Relaxed structures from a DFT study of Ag on Pd's site in free-standing monolayer PdSe2 (pentagonal)

They can include metastable forms and reference structures, such as a clean host or a free molecule. Learned potentials proposed many of the starting structures, and made any amorphous part.

A slab (AgPd23Se48, net moment 1 μB), relaxed in rev-vdW-DF2:
72
Lattice="17.0348 11.7633 0 -17.0348 11.7633 0 0 0 18" pbc="T T F"
Se -12.511 13.236 7.993
Se -14.233 10.11 8.069
Se -8.511 10.224 8.141
Se -6.905 7.276 8.222
Se -2.849 10.228 8.224
Se -6.896 13.179 8.175
Se -1.236 13.173 8.222
Se -8.515 16.132 8.193
Se -2.85 16.118 8.222
Se 2.83 16.086 8.229
Se 4.437 19.005 8.185
Se -1.24 19.061 8.242
Se -2.837 4.329 8.338
Se 2.793 4.364 8.276
Se -1.246 7.29 8.262
Se 4.442 7.295 8.255
Se 10.12 7.3 8.254
Se 2.834 10.233 8.253
Se 8.506 10.232 8.279
Se 14.174 10.239 8.327
Se 4.448 13.162 8.26
Se 10.125 13.168 8.298
Se 8.514 16.1 8.259
Se -1.215 1.397 8.447
Pd 5.064 3.659 8.933
Pd -11.987 9.507 8.855
Pd -9.133 12.468 8.891
Pd -9.138 6.589 8.982
Pd -3.468 6.588 9.043
Pd 2.218 6.615 9.032
Pd 7.894 6.589 9.013
Pd -6.302 9.528 8.966
Pd -0.629 9.537 9.012
Pd 5.057 9.529 9.036
Ag -14.82 12.469 8.992
Pd -3.464 12.471 8.984
Pd 2.214 12.47 9.018
Pd -6.298 15.413 8.975
Pd -0.628 15.412 8.998
Pd 5.058 15.402 9.019
Pd -3.465 18.35 9.016
Pd 2.211 18.325 8.988
Pd 10.728 9.527 9.057
Pd 7.893 12.469 9.051
Pd 13.562 12.471 9.128
Pd 10.732 15.411 9.062
Pd -0.635 21.282 9.078
Pd -0.619 3.668 9.154
Se -11.395 11.78 9.558
Se -9.772 8.849 9.68
Se -5.698 11.771 9.733
Se -9.748 14.699 9.692
Se 1.638 20.58 9.732
Se -5.701 5.9 9.805
Se -0.007 5.93 9.832
Se 5.668 5.875 9.781
Se -4.085 8.839 9.771
Se 7.279 8.819 9.81
Se 1.599 8.851 9.801
Se -0.019 11.776 9.775
Se 5.665 11.766 9.814
Se -4.078 14.708 9.756
Se 1.595 14.707 9.781
Se 7.279 14.713 9.809
Se -5.69 17.64 9.778
Se -0.012 17.648 9.771
Se 5.674 17.652 9.763
Se -4.089 20.572 9.833
Se -4.092 2.953 9.881
Se 1.628 3.06 9.929
Se 11.327 11.762 9.854
Se 16.946 11.707 10.007

A slab (AgPd23Se48, charge -1), relaxed in rev-vdW-DF2:
72
Lattice="17.0348 11.7633 0 -17.0348 11.7633 0 0 0 18" pbc="T T F"
Se -12.502 13.293 7.819
Se -14.263 10.053 7.978
Se -8.502 10.215 8.089
Se -6.883 13.187 8.141
Se -6.899 7.271 8.226
Se -2.848 10.222 8.238
Se -1.234 13.173 8.234
Se -8.51 16.138 8.178
Se -2.845 16.124 8.237
Se 4.396 19.012 8.188
Se 2.768 4.354 8.297
Se -1.251 7.286 8.3
Se 4.458 7.298 8.25
Se 10.125 7.304 8.268
Se 2.836 10.237 8.269
Se 8.51 10.236 8.312
Se 4.448 13.162 8.287
Se 2.828 16.083 8.254
Se 8.521 16.097 8.278
Se -1.242 19.064 8.265
Se -2.821 4.314 8.414
Se 14.187 10.256 8.396
Se 10.132 13.165 8.35
Se -1.182 1.365 8.619
Pd -12.001 9.515 8.777
Pd -9.132 12.464 8.81
Pd 5.065 3.668 8.88
Pd -9.138 6.593 8.97
Pd 2.238 6.623 9.025
Pd 7.897 6.589 9.017
Pd -6.303 9.528 8.952
Pd -0.631 9.538 9.031
Pd 5.06 9.528 9.049
Ag -14.817 12.469 8.99
Pd -3.464 12.468 8.985
Pd 2.214 12.47 9.038
Pd -6.297 15.415 8.966
Pd -0.63 15.411 9.019
Pd 5.06 15.401 9.037
Pd -3.468 18.349 9.036
Pd 2.191 18.317 9.02
Pd -3.468 6.584 9.085
Pd 10.727 9.525 9.092
Pd 7.893 12.471 9.085
Pd 10.733 15.411 9.105
Pd -0.635 21.271 9.143
Pd -0.605 3.659 9.245
Pd 13.562 12.475 9.226
Se -11.43 11.813 9.392
Se -9.789 8.866 9.626
Se -9.762 14.681 9.638
Se -5.706 11.773 9.711
Se 1.663 20.592 9.725
Se -5.706 5.904 9.831
Se 5.669 5.868 9.777
Se -4.094 8.841 9.785
Se 1.601 8.85 9.81
Se 7.274 8.81 9.826
Se -0.019 11.775 9.788
Se 5.664 11.764 9.84
Se -4.082 14.704 9.755
Se 1.593 14.705 9.802
Se 7.278 14.719 9.83
Se -5.695 17.636 9.79
Se -0.028 17.647 9.802
Se 5.679 17.658 9.755
Se 0.034 5.919 9.853
Se 11.318 11.752 9.914
Se -4.091 20.566 9.869
Se -4.097 2.959 9.955
Se 1.66 3.111 10.03
Se -0.09 23.416 10.181
